Relaxed point defects in MgVO2 (R-3m)

Each is one defect in a periodic cell, named by the atoms that it adds and removes. Nearby atoms may have rearranged, and its site needn't be the most stable one. Unless it was free, the lattice is the bulk crystal's, which may come from another functional.

One V vacancy (Mg28O56V27, net moment 1 μB), relaxed in r2SCAN+U:
111
Lattice="-7.4371 6.0754 5.0079 -2.9749 -3.4478 9.9859 17.8491 -5.1995 -0.0101" pbc="T T T"
Mg 0.002 0.011 0.024
O 13.412 -4.338 1.177
O 16.389 -4.333 1.177
O 5.924 -1.768 1.211
O 8.926 -1.714 1.209
V 8.949 -3.52 2.503
V 11.945 -3.466 2.492
V 14.935 -3.467 2.501
V 1.427 -0.86 2.516
V 4.443 -0.899 2.496
V 7.396 -0.857 2.496
V 0.057 1.739 2.512
O 14.862 -5.183 3.823
O 4.515 -2.595 3.776
O 7.438 -2.592 3.776
O 13.411 -2.587 3.81
O 10.442 -2.548 3.778
O -0.032 0.021 3.849
O 2.981 0.006 3.77
O 5.927 -0.001 3.804
O 8.911 0.014 3.802
O -1.465 2.615 3.815
Mg 10.418 -4.325 4.996
Mg 13.39 -4.332 4.99
Mg 2.978 -1.719 4.988
Mg 5.961 -1.728 5.012
Mg 8.929 -1.731 4.99
Mg 11.9 -1.729 4.999
Mg 4.454 0.869 4.995
Mg 7.438 0.876 5.002
Mg -2.969 3.465 4.986
Mg 0.011 3.486 4.988
Mg 0.009 -1.681 5.072
Mg -1.452 0.842 5.091
Mg 1.448 0.855 5.084
O 1.555 -0.891 6.119
O 13.355 -6.062 6.181
O 3 -3.461 6.179
O 5.982 -3.461 6.175
O 11.929 -3.458 6.176
O 8.95 -3.447 6.177
O -1.584 -0.986 6.236
O 4.458 -0.866 6.172
O 7.426 -0.859 6.175
O 10.392 -0.856 6.178
O -2.933 1.749 6.214
O 2.997 1.739 6.186
O -0.056 1.869 6.21
O -4.482 4.334 6.197
V 8.864 -5.188 7.467
V 11.84 -5.187 7.487
V -1.44 -2.572 7.494
V 4.51 -2.58 7.486
V 7.494 -2.588 7.484
V 10.462 -2.581 7.495
V 1.507 -2.525 7.478
V -2.999 0.014 7.497
V 2.892 0.016 7.493
V 5.902 0.014 7.497
V 8.879 0.018 7.511
V -4.423 2.607 7.502
V -1.438 2.599 7.499
O 11.928 -6.914 8.794
O 4.436 -4.311 8.803
O 7.409 -4.31 8.8
O 10.382 -4.311 8.803
O -0.058 -1.836 8.789
O -2.936 -1.722 8.779
O 2.991 -1.71 8.8
O 5.972 -1.715 8.809
O 8.957 -1.709 8.808
O -4.493 0.888 8.805
O 4.455 0.894 8.813
O -1.584 1.017 8.755
O -5.922 3.477 8.809
O 1.556 0.931 8.864
Mg -1.457 -0.815 9.905
Mg 1.444 -0.817 9.901
Mg 0.011 1.713 9.92
Mg 7.434 -6.054 9.985
Mg 10.41 -6.049 9.98
Mg 0.006 -3.457 10.009
Mg 2.965 -3.433 9.971
Mg 5.945 -3.449 9.978
Mg 8.93 -3.444 9.967
Mg 7.426 -0.851 9.978
Mg -4.461 -0.842 9.993
Mg 4.445 -0.839 9.99
Mg -5.951 1.763 10
Mg -2.985 1.756 10.012
O -0.037 0.012 11.141
O 8.898 -5.173 11.176
O -1.469 -2.59 11.184
O 1.514 -2.611 11.187
O 4.488 -2.589 11.171
O 7.484 -2.578 11.197
O -5.978 0.017 11.18
O -2.992 0.008 11.161
O 2.944 0 11.191
O -7.44 2.622 11.213
V 7.418 -4.27 12.48
V 0.045 -1.704 12.479
V 3.02 -1.712 12.483
V 5.991 -1.704 12.485
V -7.476 0.887 12.495
V -4.512 0.888 12.49
V -1.537 0.886 12.479
O -1.462 -0.839 13.811
O 1.512 -0.834 13.8
O -8.954 1.793 13.783
O -5.97 1.757 13.809

One O vacancy (Mg28O55V28), relaxed in r2SCAN+U:
111
Lattice="-7.4371 6.0754 5.0079 -2.9749 -3.4478 9.9859 17.8491 -5.1995 -0.0101" pbc="T T T"
Mg 0.003 0 0.001
O 13.417 -4.337 1.179
O 16.38 -4.331 1.162
O 5.926 -1.74 1.18
O 8.9 -1.739 1.181
V 8.978 -3.463 2.49
V 11.954 -3.462 2.492
V 14.932 -3.464 2.492
V 4.413 -0.864 2.497
V 7.387 -0.863 2.496
V 1.372 -0.829 2.545
V 0.031 1.677 2.527
O 14.842 -5.187 3.796
O 4.493 -2.589 3.805
O 7.466 -2.587 3.806
O 10.439 -2.587 3.805
O 13.415 -2.586 3.808
O 2.963 0.007 3.809
O 5.931 0.011 3.814
O 8.9 0.012 3.81
O -1.464 2.619 3.814
Mg 10.412 -4.323 4.987
Mg 13.382 -4.323 4.988
Mg -0.002 -1.754 4.986
Mg 2.977 -1.725 4.99
Mg 5.954 -1.724 4.996
Mg 8.926 -1.722 4.997
Mg 11.9 -1.718 5
Mg -1.504 0.886 4.997
Mg 1.513 0.892 4.989
Mg 4.471 0.875 4.998
Mg 7.441 0.874 4.999
Mg -2.979 3.482 5.007
Mg 0.002 3.475 4.996
O 13.363 -6.06 6.168
O 3.002 -3.462 6.173
O 5.977 -3.46 6.171
O 8.952 -3.462 6.174
O 11.925 -3.459 6.176
O -1.505 -0.858 6.165
O 1.457 -0.86 6.169
O 4.438 -0.862 6.18
O 7.426 -0.859 6.198
O 10.389 -0.86 6.179
O -2.95 1.742 6.185
O 0.028 1.731 6.172
O 3.005 1.74 6.182
O -4.5 4.35 6.203
V 8.873 -5.187 7.483
V 11.848 -5.186 7.483
V -1.433 -2.585 7.488
V 1.54 -2.587 7.488
V 4.516 -2.587 7.488
V 7.49 -2.59 7.489
V 10.462 -2.583 7.488
V -3.025 0.014 7.493
V -0.052 0.012 7.488
V 2.921 0.013 7.491
V 5.9 0.013 7.495
V 8.92 0.053 7.509
V -4.413 2.621 7.5
V -1.432 2.613 7.498
O 11.927 -6.91 8.791
O 4.436 -4.31 8.798
O 7.412 -4.313 8.8
O 10.388 -4.312 8.798
O -2.945 -1.71 8.801
O 0.026 -1.712 8.803
O 3.001 -1.711 8.801
O 5.975 -1.712 8.803
O 8.939 -1.723 8.8
O -4.484 0.887 8.809
O -1.512 0.887 8.807
O 1.461 0.888 8.805
O 4.433 0.888 8.807
O -5.917 3.483 8.809
Mg 7.441 -6.044 9.978
Mg 10.415 -6.049 9.98
Mg 8.923 -3.453 9.985
Mg -0.004 -3.449 9.994
Mg 2.975 -3.448 9.985
Mg 5.95 -3.448 9.985
Mg -1.489 -0.85 9.996
Mg -4.458 -0.848 9.991
Mg 1.487 -0.849 9.99
Mg 4.463 -0.849 9.99
Mg 7.44 -0.849 9.983
Mg -5.946 1.746 9.995
Mg -2.972 1.75 9.997
Mg 0.001 1.75 9.994
O 8.901 -5.186 11.168
O -1.466 -2.585 11.177
O 1.515 -2.586 11.173
O 4.49 -2.585 11.172
O 7.465 -2.585 11.173
O -5.974 0.012 11.179
O -2.995 0.001 11.191
O -0.025 0.014 11.177
O 2.95 0.014 11.177
O -7.41 2.61 11.181
V 7.386 -4.31 12.483
V 0.051 -1.713 12.486
V 3.029 -1.711 12.487
V 6.004 -1.71 12.486
V -7.488 0.888 12.493
V -4.511 0.887 12.493
V -1.538 0.892 12.491
O -1.46 -0.822 13.79
O 1.515 -0.837 13.801
O -8.95 1.766 13.805
O -5.977 1.765 13.807
